Relaxed point defects in PdSi (Pnma)

Each is one defect in a periodic cell, named by the atoms that it adds and removes. Nearby atoms may have rearranged, and its site needn't be the most stable one. Unless it was free, the lattice is the bulk crystal's, which may come from another functional.

As in place of one Pd atom (AsPd31Si32), relaxed in r2SCAN:
64
Lattice="-5.582 6.9017 -6.1317 5.582 6.9017 -6.1317 0 13.8034 -24.5268" pbc="T T T"
Si 0.979 25 -33.292
Pd -2.826 23.286 -32.589
Pd 2.779 23.295 -32.576
Pd -0.025 23.289 -31.846
Si 3.862 21.57 -31.168
Si -1.845 21.57 -31.109
Pd -0.011 21.57 -29.51
Si -0.999 19.87 -28.046
Si 4.637 19.683 -27.93
Si 0.98 18.188 -27.195
Si 0.966 21.57 -27.184
Pd -2.812 19.811 -26.418
Pd 2.781 19.881 -26.409
Pd -0.019 16.485 -25.775
Pd -0.016 19.872 -25.713
Si -1.795 18.098 -24.966
Si 3.76 18.101 -24.968
Si -3.759 16.363 -24.12
Si 1.831 16.49 -24.147
Pd 0.038 18.174 -23.379
As -0.057 14.669 -22.969
Pd -2.788 14.668 -22.688
Pd 2.737 14.668 -22.679
Si 4.583 16.368 -21.915
Si -0.945 16.555 -21.798
Si 1.083 14.668 -20.738
Pd -2.801 16.357 -20.278
Pd 2.77 16.427 -20.287
Pd -0.013 12.882 -19.494
Pd -0.013 16.455 -19.494
Si -1.789 14.668 -18.818
Si 3.761 14.668 -18.845
Si -3.77 12.96 -17.951
Si 1.832 12.916 -17.922
Pd 0.031 11.157 -17.238
Pd 0.03 14.668 -17.213
Pd -2.762 11.238 -16.494
Pd 2.826 11.163 -16.507
Si -0.965 12.916 -15.809
Si 0.98 11.149 -14.932
Si -4.603 11.238 -14.897
Si 0.956 14.668 -14.874
Pd -2.803 12.943 -14.181
Pd 2.756 12.952 -14.194
Pd -0.016 9.464 -13.45
Pd -0.019 12.852 -13.512
Si -1.795 11.239 -12.703
Si 3.76 11.235 -12.705
Si -3.75 9.519 -11.791
Si 1.812 9.474 -11.819
Pd 0.019 7.767 -11.102
Pd 0.038 11.163 -11.115
Pd -2.776 7.767 -10.37
Pd 2.818 7.767 -10.366
Si -0.983 6.058 -9.645
Si -0.983 9.475 -9.645
Si 0.989 7.767 -8.756
Pd -0.025 6.048 -7.319
Si -3.751 5.945 -5.752
Si 1.823 6.072 -5.725
Pd 0.031 4.376 -4.974
Pd -2.762 4.295 -4.231
Pd 2.826 4.37 -4.244
Si -0.965 2.617 -3.545

As in place of one Si atom (AsPd32Si31), relaxed in r2SCAN:
64
Lattice="-5.582 6.9017 -6.1317 5.582 6.9017 -6.1317 0 13.8034 -24.5268" pbc="T T T"
Si 0.975 25.002 -33.285
Pd -2.804 23.29 -32.557
Pd 2.779 23.291 -32.556
Pd -0.014 23.281 -31.824
Si -1.795 21.57 -31.11
Si 3.768 21.57 -31.104
Pd 0.038 21.57 -29.482
Si -0.966 19.843 -28.026
Si 4.58 19.82 -28.045
Si 0.984 18.122 -27.147
Pd -2.786 19.779 -26.401
Pd 2.773 19.844 -26.42
Pd -0.012 16.399 -25.702
Pd -0.006 19.853 -25.694
Si -1.8 18.1 -24.959
Si 3.771 18.109 -24.966
Si -3.759 16.394 -24.08
Si 1.819 16.393 -24.096
Pd -0.003 14.668 -23.391
Pd 0.029 18.115 -23.361
Pd 2.849 14.668 -22.672
Pd -2.763 14.668 -22.624
Si -1.002 16.418 -21.913
Si -4.594 14.668 -21.016
As 0.981 14.669 -20.999
Pd -2.809 16.394 -20.289
Pd 2.796 16.457 -20.269
Pd -0.056 12.866 -19.525
Pd -0.056 16.472 -19.524
Si -1.814 14.668 -18.828
Si 3.768 14.668 -18.848
Si -3.766 12.946 -17.947
Si 1.806 12.943 -17.949
Pd 0.025 11.195 -17.214
Pd 0.019 14.669 -17.23
Pd -2.77 11.221 -16.503
Pd 2.818 11.232 -16.495
Si -0.967 9.494 -15.763
Si -0.97 12.938 -15.774
Si -4.606 11.236 -14.89
Si 0.984 11.215 -14.884
Si 0.979 14.668 -14.893
Pd -2.803 12.947 -14.161
Pd 2.778 12.948 -14.162
Pd -0.007 9.484 -13.431
Pd -0.012 12.937 -13.439
Si -1.801 11.236 -12.696
Si 3.77 11.228 -12.702
Si -3.776 9.492 -11.817
Si 1.816 9.489 -11.816
Pd 0.017 7.767 -11.096
Pd 0.029 11.221 -11.098
Pd -2.769 7.766 -10.369
Pd 2.813 7.767 -10.363
Si -0.97 6.045 -9.642
Si -0.97 9.489 -9.642
Si 0.983 7.766 -8.76
Pd -0.014 6.055 -7.297
Si -3.764 6.042 -5.701
Si 1.823 6.041 -5.685
Pd 0.025 4.338 -4.95
Pd -2.77 4.312 -4.239
Pd 2.817 4.302 -4.232
Si -0.97 2.595 -3.51

Bi in place of one Pd atom (BiPd31Si32), relaxed in r2SCAN:
64
Lattice="-5.582 6.9017 -6.1317 5.582 6.9017 -6.1317 0 13.8034 -24.5268" pbc="T T T"
Si 0.961 25.002 -33.286
Pd -2.82 23.272 -32.604
Pd 2.749 23.353 -32.587
Pd -0.037 23.269 -31.838
Si 3.545 21.568 -31.246
Si -1.839 21.568 -31.105
Pd -0.02 21.568 -29.496
Si -0.993 19.849 -28.043
Si 4.6 19.585 -27.877
Si 0.97 18.172 -27.184
Si 0.943 21.568 -27.17
Pd -2.799 19.762 -26.412
Pd 2.754 19.876 -26.405
Pd -0.008 16.484 -25.766
Pd -0.022 19.871 -25.713
Si 3.785 18.126 -24.983
Si -1.789 18.093 -24.941
Si 1.938 16.555 -24.182
Si -3.794 16.393 -24.099
Pd 0.056 18.2 -23.385
Bi -0.026 14.666 -23.272
Pd -2.864 14.666 -22.669
Pd 2.822 14.666 -22.646
Si 4.589 16.384 -21.911
Si -0.982 16.649 -21.746
Si 0.961 18.133 -21.023
Si 1.185 14.666 -20.701
Pd -2.828 16.358 -20.274
Pd 2.783 16.472 -20.28
Pd -0.018 12.921 -19.485
Pd -0.018 16.411 -19.485
Si 3.749 14.666 -18.862
Si -1.815 14.666 -18.808
Si 1.834 12.934 -17.933
Si -3.771 12.97 -17.949
Pd 0.025 11.18 -17.231
Pd 0.022 14.666 -17.212
Pd 2.811 11.193 -16.498
Pd -2.75 11.259 -16.489
Si -0.964 12.93 -15.791
Si 0.97 11.16 -14.92
Si 0.955 14.666 -14.891
Pd -2.833 12.881 -14.192
Pd 2.762 12.961 -14.209
Pd -0.008 12.848 -13.503
Pd -0.022 9.461 -13.45
Si -1.789 11.24 -12.677
Si 3.785 11.206 -12.72
Si -3.748 9.497 -11.801
Si 1.811 9.46 -11.818
Pd 0.014 7.764 -11.112
Pd 0.056 11.132 -11.122
Pd -2.773 7.764 -10.379
Pd 2.81 7.764 -10.35
Si -0.977 6.059 -9.645
Si -0.977 9.47 -9.645
Si 0.973 7.764 -8.768
Pd -0.037 6.063 -7.312
Si -3.644 5.876 -5.787
Si 1.788 6.037 -5.704
Pd 0.025 4.348 -4.968
Pd -2.75 4.27 -4.226
Pd 2.811 4.336 -4.234
Si -0.964 2.598 -3.527

Al in place of one Pd atom (AlPd31Si32), relaxed in r2SCAN:
64
Lattice="-5.582 6.9017 -6.1317 5.582 6.9017 -6.1317 0 13.8034 -24.5268" pbc="T T T"
Si 0.963 25.009 -33.276
Pd -2.813 23.292 -32.569
Pd 2.769 23.32 -32.552
Pd -0.018 23.276 -31.822
Si -1.806 21.568 -31.113
Si 3.686 21.568 -31.149
Pd -0.004 21.568 -29.468
Si -1.002 19.851 -28.036
Si 0.97 18.126 -27.155
Si 0.987 21.568 -27.166
Pd -2.838 19.852 -26.437
Pd 2.784 19.866 -26.418
Pd -0.012 16.368 -25.674
Pd -0.016 19.852 -25.709
Si -1.809 18.136 -24.968
Si 3.783 18.125 -24.972
Si -3.774 16.393 -24.076
Si 1.878 16.493 -24.129
Al 0.054 14.666 -23.428
Pd 0.024 18.137 -23.367
Pd -2.737 14.666 -22.669
Pd 2.709 14.666 -22.702
Si -0.937 12.91 -21.856
Si -0.937 16.422 -21.856
Si 4.58 16.383 -21.905
Si 0.905 14.666 -21.027
Si 0.963 18.126 -21.012
Pd -2.798 16.368 -20.286
Pd 2.744 16.382 -20.305
Pd -0.028 12.936 -19.52
Pd -0.028 16.396 -19.52
Si -1.815 14.666 -18.804
Si 3.762 14.666 -18.85
Si 1.821 12.943 -17.948
Si -3.778 12.955 -17.948
Pd 0.024 11.196 -17.219
Pd 0.025 14.666 -17.198
Pd -2.768 11.242 -16.484
Pd 2.812 11.214 -16.498
Si -0.961 12.928 -15.757
Si 0.97 11.206 -14.891
Si 0.988 14.666 -14.884
Pd -2.813 12.914 -14.157
Pd 2.769 12.942 -14.174
Pd -0.016 9.48 -13.445
Pd -0.012 12.964 -13.411
Si -1.809 11.196 -12.705
Si 3.783 11.207 -12.709
Si -3.761 9.488 -11.816
Si 1.804 9.476 -11.817
Pd 0.017 7.764 -11.099
Pd 0.024 11.195 -11.103
Pd -2.762 7.764 -10.367
Pd 2.809 7.764 -10.348
Si -0.972 6.035 -9.637
Si -0.972 9.494 -9.637
Si 0.977 7.764 -8.755
Pd -0.018 6.056 -7.295
Si -3.704 5.937 -5.734
Si 1.808 6.037 -5.681
Pd 0.024 4.333 -4.955
Pd -2.768 4.286 -4.221
Pd 2.812 4.315 -4.234
Si -0.961 2.6 -3.494

Al in place of one Si atom (AlPd32Si31), relaxed in r2SCAN:
64
Lattice="-5.582 6.9017 -6.1317 5.582 6.9017 -6.1317 0 13.8034 -24.5268" pbc="T T T"
Pd -2.809 23.281 -32.556
Pd 2.777 23.297 -32.562
Pd -0.012 23.309 -31.837
Si -1.792 21.57 -31.11
Si 3.771 21.57 -31.108
Pd 0.038 21.57 -29.497
Si -0.972 19.863 -28.027
Si -4.593 18.135 -27.156
Si 0.985 18.122 -27.145
Pd -2.784 19.817 -26.414
Pd 2.772 19.84 -26.418
Pd -0.016 16.395 -25.7
Pd -0.008 19.845 -25.692
Si -1.801 18.104 -24.96
Si 3.753 18.095 -24.958
Si -3.762 16.394 -24.088
Si 1.802 16.377 -24.069
Pd 0.01 14.669 -23.364
Pd 0.021 18.13 -23.357
Pd -2.772 14.668 -22.632
Pd 2.849 14.668 -22.646
Si -0.975 12.938 -21.9
Si -0.975 16.399 -21.899
Si -4.59 14.668 -21.012
Al 0.982 14.668 -20.968
Si 0.989 18.103 -21.023
Pd -2.81 16.398 -20.286
Pd 2.798 16.421 -20.282
Pd -0.04 12.865 -19.534
Pd -0.04 16.471 -19.534
Si -1.779 14.668 -18.857
Si 3.761 14.668 -18.854
Si 1.807 12.935 -17.962
Si -3.764 12.946 -17.949
Pd 0.02 11.19 -17.205
Pd 0.026 14.668 -17.237
Pd -2.77 11.211 -16.501
Pd 2.814 11.214 -16.496
Si -0.973 9.474 -15.763
Si -0.973 12.942 -15.779
Si 0.986 11.216 -14.882
Si 0.979 14.668 -14.893
Pd -2.805 12.94 -14.166
Pd 2.773 12.957 -14.162
Pd -0.008 9.492 -13.429
Pd -0.016 12.943 -13.436
Si -1.801 11.232 -12.697
Si 3.754 11.242 -12.695
Si -3.774 9.499 -11.831
Si 1.818 9.489 -11.817
Pd 0.012 7.767 -11.094
Pd 0.021 11.207 -11.093
Pd -2.777 7.766 -10.378
Pd 2.818 7.766 -10.374
Si -0.982 6.046 -9.644
Si -0.982 9.488 -9.644
Si 0.985 7.767 -8.757
Pd -0.012 6.03 -7.31
Si 1.82 6.041 -5.693
Si -3.78 6.058 -5.674
Pd 0.02 4.342 -4.942
Pd -2.77 4.322 -4.238
Pd 2.814 4.319 -4.233
Si -0.973 2.591 -3.516

Pb in place of one Pd atom (PbPd31Si32), relaxed in r2SCAN:
64
Lattice="-5.582 6.9017 -6.1317 5.582 6.9017 -6.1317 0 13.8034 -24.5268" pbc="T T T"
Si 0.958 25.001 -33.289
Pd -2.816 23.266 -32.596
Pd 2.758 23.351 -32.572
Pd -0.028 23.268 -31.829
Si 3.528 21.568 -31.208
Si -1.826 21.568 -31.1
Pd -0.013 21.568 -29.484
Si -0.985 19.839 -28.042
Si 4.575 19.617 -27.912
Si 0.965 18.148 -27.173
Si 0.942 21.568 -27.159
Pd -2.801 19.769 -26.421
Pd 2.748 19.862 -26.408
Pd -0.002 16.447 -25.74
Pd -0.025 19.86 -25.709
Si 3.79 18.129 -24.987
Si -1.793 18.1 -24.939
Si 1.947 16.54 -24.17
Si -3.792 16.403 -24.078
Pd 0.053 18.187 -23.381
Pb -0.008 14.666 -23.328
Pd -2.855 14.666 -22.647
Pd 2.818 14.666 -22.643
Si -1.007 16.617 -21.78
Si 0.958 18.135 -21.025
Si 1.182 14.666 -20.75
Pd -2.834 16.372 -20.276
Pd 2.781 16.465 -20.289
Pd -0.024 12.936 -19.523
Pd -0.024 16.396 -19.523
Si 3.756 14.666 -18.864
Si -1.827 14.666 -18.814
Si -3.771 12.966 -17.951
Si 1.827 12.943 -17.949
Pd 0.023 11.202 -17.232
Pd 0.021 14.666 -17.225
Pd 2.806 11.22 -16.494
Pd -2.752 11.26 -16.487
Si -0.985 9.493 -15.778
Si -0.966 12.94 -15.782
Si 0.965 11.184 -14.91
Si 0.965 14.666 -14.905
Pd -2.824 12.883 -14.177
Pd 2.766 12.967 -14.201
Pd -0.002 12.885 -13.477
Pd -0.025 9.473 -13.445
Si -1.793 11.232 -12.676
Si 3.79 11.203 -12.723
Si -3.755 9.487 -11.818
Si 1.811 9.464 -11.819
Pd 0.017 7.764 -11.111
Pd 0.053 11.146 -11.118
Pd -2.768 7.764 -10.385
Pd 2.809 7.764 -10.349
Si -0.969 6.057 -9.64
Si -0.969 9.472 -9.64
Si 0.974 7.764 -8.766
Pd -0.028 6.064 -7.303
Si -3.635 5.89 -5.775
Si 1.79 6.028 -5.682
Pd 0.023 4.327 -4.969
Pd -2.752 4.269 -4.224
Pd 2.806 4.309 -4.231
Si -0.966 2.589 -3.518

Pb in place of one Si atom (PbPd32Si31), relaxed in r2SCAN:
64
Lattice="-5.582 6.9017 -6.1317 5.582 6.9017 -6.1317 0 13.8034 -24.5268" pbc="T T T"
Si 0.977 25.01 -33.292
Pd -2.814 23.264 -32.58
Pd 2.772 23.297 -32.569
Pd -0.018 23.297 -31.837
Si -1.754 21.568 -31.16
Si 3.741 21.568 -31.132
Pd 0.072 21.568 -29.5
Si 4.537 19.793 -28.063
Si -0.953 19.866 -28.015
Si 0.979 18.122 -27.144
Pd -2.719 19.694 -26.368
Pd 2.754 19.837 -26.415
Pd -0.019 16.398 -25.719
Pd 0.011 19.854 -25.683
Si -1.785 18.052 -24.929
Si 3.716 18.057 -24.947
Si -3.759 16.392 -24.088
Si 1.8 16.374 -24.104
Pd -0.036 14.666 -23.453
Pd 0.035 18.119 -23.362
Pd 2.93 14.666 -22.759
Pd -2.768 14.666 -22.628
Si -1.045 16.441 -21.931
Si -4.585 14.666 -21.008
Si 0.977 18.125 -21.029
Pb 1.012 14.666 -20.918
Pd -2.828 16.397 -20.283
Pd -0.117 12.735 -19.467
Pd -0.117 16.597 -19.467
Si 3.775 14.666 -18.859
Si -1.814 14.666 -18.836
Si 1.781 12.922 -17.954
Si -3.762 12.944 -17.936
Pd 0.016 11.15 -17.186
Pd 0.008 14.666 -17.246
Pd -2.772 11.203 -16.501
Pd 2.808 11.232 -16.491
Si -0.953 9.466 -15.752
Si -0.976 12.929 -15.79
Si 0.979 11.21 -14.88
Si 0.965 14.666 -14.911
Pd -2.81 12.937 -14.174
Pd 2.768 12.97 -14.185
Pd -2.719 9.638 -14.105
Pd -0.019 12.934 -13.456
Pd 0.011 9.478 -13.419
Si -1.785 11.28 -12.666
Si 3.716 11.275 -12.683
Si -3.801 9.508 -11.822
Si 1.82 9.486 -11.804
Pd 0.011 7.764 -11.093
Pd 0.035 11.213 -11.099
Pd -2.79 7.764 -10.396
Pd 2.815 7.764 -10.363
Si -0.98 6.049 -9.655
Si -0.98 9.48 -9.655
Si 0.98 7.764 -8.76
Pd -0.018 6.035 -7.311
Si 1.823 6.038 -5.693
Si -3.782 6.057 -5.709
Pd 0.016 4.379 -4.922
Pd -2.772 4.326 -4.238
Pd 2.808 4.297 -4.227
Si -0.976 2.6 -3.526

In in place of one Pd atom (InPd31Si32), relaxed in r2SCAN:
64
Lattice="-5.582 6.9017 -6.1317 5.582 6.9017 -6.1317 0 13.8034 -24.5268" pbc="T T T"
Si 0.966 25.016 -33.281
Pd -2.803 23.282 -32.589
Pd 2.763 23.344 -32.568
Pd -0.016 23.277 -31.825
Si 3.589 21.57 -31.2
Si -1.806 21.571 -31.109
Pd 0.002 21.571 -29.474
Si -0.989 19.851 -28.037
Si 4.597 19.714 -27.929
Si 0.971 18.135 -27.16
Si 0.97 21.57 -27.159
Pd -2.816 19.822 -26.427
Pd 2.759 19.861 -26.404
Pd -0.003 16.407 -25.71
Pd -0.019 19.854 -25.704
Si -1.802 18.122 -24.952
Si 3.792 18.127 -24.976
Si 1.935 16.526 -24.159
Si -3.772 16.398 -24.075
In 0.029 14.67 -23.42
Pd 0.042 18.148 -23.375
Pd 2.771 14.67 -22.676
Pd -2.777 14.666 -22.648
Si 4.592 16.389 -21.904
Si -0.985 16.526 -21.797
Si 0.965 18.124 -21.017
Si 1.033 14.667 -20.893
Pd -2.823 16.376 -20.271
Pd 2.766 16.415 -20.293
Pd -0.024 12.935 -19.512
Pd -0.025 16.399 -19.513
Si 3.766 14.667 -18.851
Si -1.821 14.668 -18.805
Si 1.83 12.947 -17.946
Si -3.776 12.957 -17.942
Pd 0.03 11.2 -17.22
Pd 0.026 14.667 -17.209
Pd -2.755 11.248 -16.479
Pd 2.813 11.22 -16.489
Si -0.961 12.937 -15.769
Si 0.972 11.202 -14.895
Si 0.986 14.668 -14.894
Pd -2.818 12.894 -14.172
Pd 2.779 12.957 -14.192
Pd -0.019 9.483 -13.441
Pd -0.003 12.93 -13.444
Si -1.802 11.215 -12.688
Si 3.792 11.21 -12.713
Si -3.753 9.487 -11.814
Si 1.806 9.476 -11.809
Pd 0.022 7.767 -11.104
Pd 0.041 11.192 -11.111
Pd -2.759 7.766 -10.375
Pd 2.812 7.765 -10.346
Si -0.962 6.042 -9.642
Si -0.962 9.491 -9.643
Si 0.977 7.767 -8.761
Pd -0.016 6.06 -7.298
Si -3.647 5.911 -5.761
Si 1.809 6.036 -5.68
Pd 0.029 4.332 -4.958
Pd -2.755 4.285 -4.217
Pd 2.813 4.312 -4.227
Si -0.962 2.595 -3.507

In in place of one Si atom (InPd32Si31), relaxed in r2SCAN:
64
Lattice="-5.582 6.9017 -6.1317 5.582 6.9017 -6.1317 0 13.8034 -24.5268" pbc="T T T"
Pd -2.812 23.268 -32.571
Pd 2.776 23.299 -32.568
Pd -0.013 23.309 -31.841
Si -1.762 21.569 -31.142
Si 3.757 21.57 -31.123
Pd 0.065 21.57 -29.5
Si 4.573 19.816 -28.044
Si -0.958 19.871 -28.016
Si -4.594 18.129 -27.158
Si 0.985 18.123 -27.142
Pd -2.734 19.738 -26.382
Pd 2.762 19.838 -26.415
Pd -0.016 16.397 -25.712
Pd 0.008 19.851 -25.684
Si -1.786 18.072 -24.941
Si 3.726 18.065 -24.948
Si -3.758 16.394 -24.09
Si 1.797 16.369 -24.082
Pd -0.021 14.668 -23.417
Pd 0.03 18.129 -23.358
Pd 2.917 14.667 -22.72
Pd -2.771 14.668 -22.631
Si -1.008 16.422 -21.912
Si -4.582 14.669 -21.006
Si 0.987 18.11 -21.027
In 1.008 14.669 -20.916
Pd -2.821 16.401 -20.283
Pd 2.849 16.502 -20.25
Pd -0.095 12.758 -19.483
Pd -0.096 16.579 -19.482
Si -1.785 14.669 -18.853
Si 3.769 14.669 -18.865
Si 1.79 12.925 -17.963
Si -3.759 12.947 -17.94
Pd 0.019 11.159 -17.185
Pd 0.019 14.667 -17.247
Pd -2.77 11.206 -16.502
Pd 2.813 11.223 -16.494
Si -0.958 9.465 -15.753
Si -0.972 12.935 -15.787
Si 0.986 11.214 -14.88
Si 0.973 14.668 -14.906
Pd -2.806 12.939 -14.172
Pd 2.77 12.97 -14.177
Pd 0.008 9.488 -13.421
Pd -0.016 12.939 -13.448
Si -1.786 11.265 -12.676
Si 3.726 11.271 -12.684
Si -3.792 9.51 -11.831
Si 1.823 9.487 -11.809
Pd 0.009 7.767 -11.094
Pd 0.03 11.209 -11.093
Pd -2.786 7.766 -10.396
Pd 2.82 7.766 -10.37
Si -0.984 6.051 -9.653
Si -0.984 9.482 -9.653
Si 0.985 7.767 -8.759
Pd -0.013 6.028 -7.314
Si 1.824 6.04 -5.694
Si -3.785 6.065 -5.688
Pd 0.018 4.373 -4.921
Pd -2.77 4.326 -4.238
Pd 2.813 4.31 -4.229
Si -0.972 2.597 -3.524
